Relaxed surfaces of Al2TiO5 (Cmc21)

Miller indices refer to the conventional cell with roughly a = 3.6 Å, b = 9.4 Å, c = 9.6 Å. A slab's termination, or an adsorbate's site, needn't be the most stable one. Unless it was free, the lattice is the bulk crystal's, which may come from another functional.

A (110) slab (12 Al, 30 O and 6 Ti atoms), relaxed in r2SCAN+U:
48
Lattice="5.0614 0 0 0 9.5216 0 0 0 23.6352" pbc="T T F"
O 1.221 6.208 6.117
O 1.284 9.468 6.182
O 1.87 3.111 6.437
Al 2.176 7.862 6.724
Ti 2.563 1.295 6.771
Al 2.55 4.821 6.862
O 3.386 6.512 6.915
O 3.508 9.049 6.953
O 4.257 4.318 7.223
O 4.354 1.734 7.265
Ti 0.011 6.054 7.486
Al 0.025 0.046 7.617
Al 0.412 3.091 7.782
O 0.944 7.864 8.072
O 1.546 1.393 8.287
O 1.447 4.75 8.281
O 4.727 6.203 9.455
O 4.81 9.491 9.514
O 0.284 3.086 9.71
Al 0.774 7.851 9.954
Al 1.188 4.786 10.117
Ti 1.304 1.257 10.205
O 1.926 6.5 10.387
O 2.06 9.048 10.447
O 2.97 1.741 10.75
O 2.844 4.289 10.685
Ti 3.597 6.022 10.927
Al 3.717 0.028 11.019
Al 4.127 3.09 11.178
O 4.619 7.851 11.427
O 0.091 4.73 11.617
O 0.168 1.428 11.677
O 3.356 6.155 12.846
O 3.451 9.509 12.855
O 3.96 3.102 13.058
Al 4.49 7.852 13.352
Al 4.877 4.808 13.516
Ti 4.888 1.291 13.647
O 0.547 6.495 13.867
O 0.639 9.079 13.921
O 1.515 1.752 14.209
O 1.393 4.289 14.183
Al 2.349 0.058 14.271
Al 2.726 3.102 14.406
Ti 2.338 6.056 14.362
O 3.028 7.87 14.699
O 3.618 4.707 14.949
O 3.678 1.451 15.017

A (110) slab with H added as an adsorbate (12 Al, 1 H, 30 O and 6 Ti atoms, net moment 1 μB), relaxed in r2SCAN+U with the first 16 atoms held:
49
Lattice="5.0614 0 0 0 9.5216 0 0 0 23.6352" pbc="T T F"
O 1.221 6.208 6.117
O 1.284 9.468 6.182
O 1.87 3.111 6.437
Al 2.176 7.862 6.724
Ti 2.563 1.295 6.771
Al 2.55 4.821 6.862
O 3.386 6.512 6.915
O 3.508 9.049 6.953
O 4.257 4.318 7.223
O 4.354 1.734 7.265
Ti 0.011 6.054 7.486
Al 0.025 0.046 7.617
Al 0.412 3.091 7.782
O 0.944 7.864 8.072
O 1.546 1.393 8.287
O 1.447 4.75 8.281
O 4.725 6.148 9.478
O 4.836 9.511 9.485
O 0.273 3.101 9.747
Al 0.816 7.863 9.922
Al 1.143 4.833 10.121
Ti 1.327 1.247 10.199
O 1.933 6.514 10.36
O 2.119 9.055 10.397
O 2.991 1.745 10.764
O 2.782 4.322 10.774
Al 3.769 0.039 11.009
Ti 3.575 6.062 11.003
Al 4.083 3.132 11.163
O 4.715 7.876 11.358
O 0.188 1.286 11.667
O 0.031 4.765 11.662
O 3.32 6.487 12.872
O 3.485 9.398 12.88
O 4.004 2.992 13.015
Al 4.621 7.794 13.208
Al 4.934 4.735 13.547
Ti 4.926 1.23 13.611
O 0.498 6.436 13.947
O 0.721 9.015 13.866
O 1.421 4.167 14.136
O 1.53 1.707 14.223
Al 2.387 0.097 14.279
Al 2.776 3.043 14.369
Ti 2.293 5.939 14.44
O 3.681 4.588 14.89
O 3.713 1.401 14.997
O 3.032 8.057 15.048
H 3.493 8.121 15.888

A (110) slab with H added as an adsorbate (12 Al, 1 H, 30 O and 6 Ti atoms, net moment 1 μB), relaxed in r2SCAN+U with the first 16 atoms held:
49
Lattice="5.0614 0 0 0 9.5216 0 0 0 23.6352" pbc="T T F"
O 1.221 6.208 6.117
O 1.284 9.468 6.182
O 1.87 3.111 6.437
Al 2.176 7.862 6.724
Ti 2.563 1.295 6.771
Al 2.55 4.821 6.862
O 3.386 6.512 6.915
O 3.508 9.049 6.953
O 4.257 4.318 7.223
O 4.354 1.734 7.265
Ti 0.011 6.054 7.486
Al 0.025 0.046 7.617
Al 0.412 3.091 7.782
O 0.944 7.864 8.072
O 1.546 1.393 8.287
O 1.447 4.75 8.281
O 4.726 6.196 9.465
O 4.822 9.484 9.553
O 0.29 3.08 9.672
Al 0.748 7.829 9.958
Al 1.183 4.771 10.105
Ti 1.336 1.285 10.215
O 1.91 6.49 10.409
O 2.012 9.029 10.505
O 2.854 4.256 10.627
O 3.06 1.684 10.667
Ti 3.567 5.979 10.943
Al 3.673 9.479 11.001
Al 4.149 3.063 11.153
O 4.559 7.821 11.431
O 0.119 4.68 11.616
O 0.356 1.655 11.744
O 3.512 0.146 12.827
O 3.374 6.054 12.85
O 3.818 3.109 12.981
Al 4.494 7.71 13.324
Al 4.696 4.78 13.437
Ti 5.008 1.312 13.655
O 0.624 8.985 13.761
O 0.501 6.354 13.919
Al 2.303 9.348 14.079
O 1.739 1.494 14.412
O 1.105 3.934 14.394
Al 2.822 2.945 14.469
Ti 2.271 6 14.503
O 3.116 7.867 14.593
O 3.512 4.582 14.981
O 4.115 1.803 15.104
H 0.602 3.628 15.168

A (110) slab with H added as an adsorbate (12 Al, 1 H, 30 O and 6 Ti atoms, net moment 1 μB), relaxed in r2SCAN+U with the first 16 atoms held:
49
Lattice="5.0614 0 0 0 9.5216 0 0 0 23.6352" pbc="T T F"
O 1.221 6.208 6.117
O 1.284 9.468 6.182
O 1.87 3.111 6.437
Al 2.176 7.862 6.724
Ti 2.563 1.295 6.771
Al 2.55 4.821 6.862
O 3.386 6.512 6.915
O 3.508 9.049 6.953
O 4.257 4.318 7.223
O 4.354 1.734 7.265
Ti 0.011 6.054 7.486
Al 0.025 0.046 7.617
Al 0.412 3.091 7.782
O 0.944 7.864 8.072
O 1.546 1.393 8.287
O 1.447 4.75 8.281
O 4.725 6.204 9.469
O 4.826 9.488 9.555
O 0.289 3.065 9.67
Al 0.739 7.821 9.964
Al 1.173 4.784 10.11
Ti 1.365 1.293 10.19
O 1.903 6.492 10.431
O 2.002 9.036 10.513
O 3.088 1.684 10.636
O 2.829 4.245 10.639
Ti 3.569 5.962 10.973
Al 3.667 9.468 10.999
Al 4.142 3.087 11.151
O 4.528 7.843 11.441
O 0.085 4.671 11.598
O 0.417 1.672 11.758
O 3.484 0.265 12.821
O 3.415 6.038 12.846
O 3.858 3.019 12.999
Al 4.485 7.666 13.337
Ti 5.029 1.36 13.549
Al 4.815 4.739 13.523
O 0.581 9.026 13.674
O 0.508 6.394 13.948
Al 2.266 9.337 14.034
O 1.251 4.012 14.17
O 1.691 1.483 14.429
Al 2.706 3.039 14.41
Ti 2.275 5.898 14.457
O 3.09 7.882 14.533
O 3.581 4.565 14.974
O 4.026 1.855 15.22
H 4.641 2.266 15.837

A (110) slab with H added as an adsorbate (12 Al, 1 H, 30 O and 6 Ti atoms, net moment 1 μB), relaxed in r2SCAN+U with the first 16 atoms held:
49
Lattice="5.0614 0 0 0 9.5216 0 0 0 23.6352" pbc="T T F"
O 1.221 6.208 6.117
O 1.284 9.468 6.182
O 1.87 3.111 6.437
Al 2.176 7.862 6.724
Ti 2.563 1.295 6.771
Al 2.55 4.821 6.862
O 3.386 6.512 6.915
O 3.508 9.049 6.953
O 4.257 4.318 7.223
O 4.354 1.734 7.265
Ti 0.011 6.054 7.486
Al 0.025 0.046 7.617
Al 0.412 3.091 7.782
O 0.944 7.864 8.072
O 1.546 1.393 8.287
O 1.447 4.75 8.281
O 4.714 6.208 9.447
O 4.817 9.488 9.536
O 0.285 3.086 9.697
Al 0.768 7.847 9.952
Al 1.186 4.758 10.113
Ti 1.31 1.262 10.22
O 1.911 6.481 10.379
O 2.049 9.032 10.479
O 3.007 1.713 10.744
O 2.848 4.264 10.67
Ti 3.582 5.996 10.9
Al 3.704 0.012 11.032
Al 4.138 3.065 11.194
O 4.6 7.834 11.425
O 0.09 4.712 11.617
O 0.251 1.518 11.707
O 3.314 6.124 12.815
O 3.464 0.002 12.874
O 3.916 3.116 13.078
Al 4.475 7.849 13.314
Al 4.855 4.788 13.495
Ti 5.012 1.416 13.718
O 0.521 6.467 13.831
O 0.578 9.064 13.912
Al 2.261 9.378 14.15
O 1.338 4.192 14.224
Ti 2.308 6.03 14.322
O 1.843 1.564 14.489
Al 2.77 3.125 14.515
O 3.013 7.816 14.681
O 3.589 4.79 14.957
O 4.1 2.161 15.445
H 4.727 2.706 15.931

A (110) slab with H added as an adsorbate (12 Al, 1 H, 30 O and 6 Ti atoms, net moment 1 μB), relaxed in r2SCAN+U with the first 16 atoms held:
49
Lattice="5.0614 0 0 0 9.5216 0 0 0 23.6352" pbc="T T F"
O 1.221 6.208 6.117
O 1.284 9.468 6.182
O 1.87 3.111 6.437
Al 2.176 7.862 6.724
Ti 2.563 1.295 6.771
Al 2.55 4.821 6.862
O 3.386 6.512 6.915
O 3.508 9.049 6.953
O 4.257 4.318 7.223
O 4.354 1.734 7.265
Ti 0.011 6.054 7.486
Al 0.025 0.046 7.617
Al 0.412 3.091 7.782
O 0.944 7.864 8.072
O 1.546 1.393 8.287
O 1.447 4.75 8.281
O 4.733 6.215 9.477
O 4.799 9.478 9.53
O 0.292 3.079 9.678
Al 0.747 7.819 9.958
Al 1.21 4.783 10.104
Ti 1.308 1.272 10.2
O 1.931 6.498 10.436
O 2.012 9.036 10.459
O 2.872 4.267 10.647
O 3.002 1.716 10.707
Ti 3.593 5.99 10.99
Al 3.666 9.502 10.982
Al 4.152 3.077 11.157
O 4.565 7.836 11.456
O 0.148 4.696 11.599
O 0.237 1.558 11.692
O 3.447 0.083 12.801
O 3.43 5.969 12.903
O 3.935 3.139 13.052
Al 4.913 4.822 13.447
Al 4.474 7.857 13.359
Ti 4.874 1.309 13.604
O 0.643 9.096 13.832
O 0.436 6.516 13.995
Al 2.34 0.09 14.215
O 1.434 4.306 14.2
O 1.479 1.747 14.264
Al 2.702 3.051 14.377
Ti 2.236 6.161 14.436
O 3.052 7.961 14.625
O 3.672 1.469 14.992
O 3.747 4.523 15.109
H 4.258 4.5 15.921

A (110) slab (12 Al, 30 O and 6 Ti atoms), relaxed in r2SCAN+U with the first 16 atoms held:
48
Lattice="5.0614 0 0 0 9.5216 0 0 0 23.6352" pbc="T T F"
O 1.221 6.208 6.117
O 1.284 9.468 6.182
O 1.87 3.111 6.437
Al 2.176 7.862 6.724
Ti 2.563 1.295 6.771
Al 2.55 4.821 6.862
O 3.386 6.512 6.915
O 3.508 9.049 6.953
O 4.257 4.318 7.223
O 4.354 1.734 7.265
Ti 0.011 6.054 7.486
Al 0.025 0.046 7.617
Al 0.412 3.091 7.782
O 0.944 7.864 8.072
O 1.546 1.393 8.287
O 1.447 4.75 8.281
O 4.711 6.231 9.444
O 4.818 9.484 9.54
O 0.291 3.078 9.695
Al 0.763 7.842 9.957
Al 1.197 4.762 10.109
Ti 1.312 1.257 10.219
O 1.913 6.483 10.384
O 2.046 9.031 10.49
O 2.857 4.265 10.646
O 3.005 1.712 10.73
Ti 3.589 5.996 10.904
Al 3.707 0.01 11.037
Al 4.142 3.07 11.169
O 4.586 7.837 11.443
O 0.096 4.724 11.592
O 0.236 1.496 11.711
O 3.332 6.091 12.823
O 3.463 0.042 12.887
O 3.934 3.115 13.023
Al 4.463 7.799 13.34
Al 4.86 4.761 13.486
Ti 4.941 1.354 13.719
O 0.522 6.437 13.855
O 0.559 9.028 13.916
O 1.376 4.188 14.144
Al 2.245 9.392 14.156
O 1.67 1.588 14.33
Ti 2.313 5.968 14.329
Al 2.768 3.06 14.444
O 3.001 7.81 14.644
O 3.594 4.706 14.947
O 3.97 1.793 15.12
